Relaxed structures: Cmcm BaPd(010) on C2/m Ni3Sn4(001)

6 cells of BaPd(010) on 5 of Ni3Sn4(001), with [101] along [1-10]; the film is strained by +2.8% and −1.9% in the plane and −0.3% along its normal. The learned potential PET-MAD placed the film on the substrate, for up to three pairs of terminations. DFT then relaxed up to 6 Å on each side of the interface, with the rest of the substrate held and the rest of the film rigid, and the same atoms of each slab alone.

The interface (24 Ba, 45 Ni, 24 Pd and 60 Sn atoms), relaxed in r2SCAN+rVV10:
153
Lattice="2.0203 6.0676 0 -18.1828 6.0676 0 0 0 38.4" pbc="T T F"
Sn -6.061 2.15 6.828
Sn -2.021 2.15 6.828
Sn -16.163 8.218 6.828
Sn -12.122 8.218 6.828
Sn -8.082 8.218 6.828
Ni 0 0.564 6.916
Ni -14.142 6.631 6.916
Ni -10.102 6.631 6.916
Ni -6.061 6.631 6.916
Ni -2.02 6.631 6.916
Sn -12.124 5.04 7.288
Sn -8.083 5.04 7.288
Sn -4.042 5.04 7.288
Sn -0.002 5.04 7.288
Sn -14.144 11.107 7.288
Ni -8.083 2.737 8.337
Ni -4.042 2.737 8.337
Ni -0.001 2.737 8.337
Ni -14.144 8.804 8.337
Ni -10.103 8.804 8.337
Sn 0 0.365 9.363
Sn -14.142 6.432 9.363
Sn -10.101 6.432 9.363
Sn -6.061 6.432 9.363
Sn -2.02 6.432 9.363
Sn -6.062 3.193 9.886
Sn -2.021 3.193 9.886
Sn -16.163 9.261 9.886
Sn -12.123 9.261 9.886
Sn -8.082 9.261 9.886
Ni -12.122 4.867 10.053
Ni -8.081 4.867 10.053
Ni -4.04 4.867 10.053
Ni 0 4.867 10.053
Ni -14.142 10.935 10.053
Ni -14.142 5.277 11.686
Ni -10.101 5.277 11.686
Ni -6.061 5.277 11.686
Ni -2.02 5.277 11.686
Ni -16.163 11.344 11.686
Sn -2.02 0.915 11.801
Sn -16.163 6.983 11.801
Sn -12.122 6.983 11.801
Sn -8.081 6.983 11.801
Sn -4.041 6.983 11.801
Sn -8.081 3.708 12.433
Sn -4.041 3.708 12.433
Sn 0 3.708 12.433
Sn -14.142 9.775 12.433
Sn -10.101 9.775 12.433
Ni -4.041 1.363 13.374
Ni 0 1.363 13.374
Ni -14.142 7.43 13.374
Ni -10.101 7.43 13.374
Ni -6.061 7.43 13.374
Sn -14.142 5.085 14.316
Sn -10.101 5.085 14.316
Sn -6.061 5.085 14.316
Sn -2.02 5.085 14.316
Sn -16.163 11.153 14.316
Sn -2.02 1.81 14.947
Sn -16.163 7.878 14.947
Sn -12.122 7.878 14.947
Sn -8.081 7.878 14.947
Sn -4.041 7.878 14.947
Ni -8.081 3.517 15.063
Ni -4.041 3.517 15.063
Ni 0 3.517 15.063
Ni -14.142 9.584 15.063
Ni -10.101 9.584 15.063
Ni -10.063 3.921 16.689
Ni -6.067 3.897 16.723
Ni -2.029 3.931 16.709
Ni -16.167 10.035 16.738
Ni -12.128 10.067 16.732
Sn -12.096 5.621 16.825
Sn -8.03 5.599 16.836
Sn -16.192 5.639 16.897
Sn -4.067 5.585 16.921
Sn -0.021 5.607 16.949
Sn -4.066 2.252 17.313
Sn -14.122 8.468 17.337
Sn 0.01 2.346 17.365
Sn -10.116 8.473 17.361
Sn -6.042 8.386 17.477
Ni -10.061 6.104 18.281
Ni -14.096 6.135 18.356
Ni -0.042 0.018 18.507
Ni -6.086 6.043 18.507
Ni -2.054 5.97 18.527
Sn -2.154 3.573 19.299
Sn -10.012 3.793 19.316
Sn -6.04 3.644 19.352
Sn -16.158 9.818 19.465
Sn -12.117 9.924 19.47
Ni -4.156 1.956 19.757
Ni -0.005 2.147 19.822
Ni -14.028 8.274 19.773
Ni -10.188 8.286 19.796
Sn -12.016 6.478 19.91
Sn -16.063 6.739 19.858
Sn -8.164 6.838 19.879
Sn -4.16 6.217 20.238
Ni -5.997 8.213 20.15
Sn -0.005 6.627 20.301
Pd -10.094 6.697 21.922
Ba -0.906 3.684 22.446
Ba -7.107 5.109 22.399
Ba -9.44 9.771 22.394
Ba -4.796 2.189 22.516
Ba -13.486 7.866 22.637
Ba -15.35 11.645 22.655
Pd -3.839 5.284 22.817
Pd -6.41 8.279 22.842
Pd -0.06 6.691 23.072
Pd -16.343 8.759 23.996
Pd -11.278 6.181 24.326
Pd -8.635 7.317 24.257
Pd -13.728 5.043 24.376
Pd -2.05 5.799 24.828
Pd -0.384 1.58 24.995
Pd -6.19 3.602 25.073
Pd -14.1 9.887 25.053
Ba -5.198 6.685 25.434
Ba -9.172 4.481 25.602
Ba -3.177 2.786 25.817
Ba 0.756 4.754 25.913
Ba -11.129 8.666 25.877
Ba -15.349 6.797 26.016
Ba -0.154 1.653 28.362
Ba -6.215 3.675 28.362
Ba -12.276 5.698 28.362
Ba -2.174 5.698 28.362
Ba -8.235 7.72 28.362
Ba -14.296 9.743 28.362
Pd -3.184 2.67 29.183
Pd -9.245 4.693 29.183
Pd 0.856 4.693 29.183
Pd -15.306 6.715 29.183
Pd -5.205 6.715 29.183
Pd -11.266 8.738 29.183
Pd -1.163 3.675 30.687
Pd -7.224 5.697 30.687
Pd -13.285 7.72 30.687
Pd -3.184 7.72 30.687
Pd -9.245 9.742 30.687
Pd -15.306 11.765 30.687
Ba -4.194 4.688 31.68
Ba -10.255 6.711 31.68
Ba -0.153 6.711 31.68
Ba -16.316 8.733 31.68
Ba -6.214 8.733 31.68
Ba -12.275 10.756 31.68

The strained slab of Cmcm BaPd(010) alone (24 Ba and 24 Pd atoms), relaxed in r2SCAN+rVV10:
48
Lattice="2.0203 6.0676 0 -18.1828 6.0676 0 0 0 22.4" pbc="T T F"
Ba -1.143 3.701 6.58
Ba -7.202 5.724 6.579
Ba -13.262 7.745 6.579
Ba -3.165 7.746 6.579
Ba -9.223 9.768 6.578
Ba -15.283 11.789 6.579
Pd -4.179 4.71 7.54
Pd -10.233 6.737 7.539
Pd -0.135 6.732 7.544
Pd -16.293 8.759 7.541
Pd -6.193 8.755 7.541
Pd -12.253 10.781 7.542
Pd -0.133 1.681 9.09
Pd -6.197 3.702 9.097
Pd -12.253 5.727 9.093
Pd -2.159 5.723 9.093
Pd -8.215 7.748 9.094
Pd -14.274 9.771 9.095
Ba -3.164 2.69 9.912
Ba -9.224 4.713 9.911
Ba 0.877 4.713 9.912
Ba -15.285 6.737 9.911
Ba -5.184 6.736 9.913
Ba -11.244 8.759 9.912
Ba -0.134 1.677 12.465
Ba -6.195 3.7 12.465
Ba -12.256 5.723 12.465
Ba -2.154 5.723 12.465
Ba -8.215 7.745 12.465
Ba -14.276 9.768 12.465
Pd -3.164 2.695 13.286
Pd -9.225 4.718 13.286
Pd 0.876 4.718 13.286
Pd -15.286 6.74 13.286
Pd -5.185 6.74 13.286
Pd -11.245 8.763 13.286
Pd -1.143 3.7 14.79
Pd -7.204 5.722 14.79
Pd -13.265 7.745 14.79
Pd -3.163 7.745 14.79
Pd -9.225 9.767 14.79
Pd -15.285 11.79 14.79
Ba -4.174 4.713 15.783
Ba -10.235 6.736 15.783
Ba -0.133 6.736 15.783
Ba -16.296 8.758 15.783
Ba -6.194 8.758 15.783
Ba -12.255 10.78 15.783
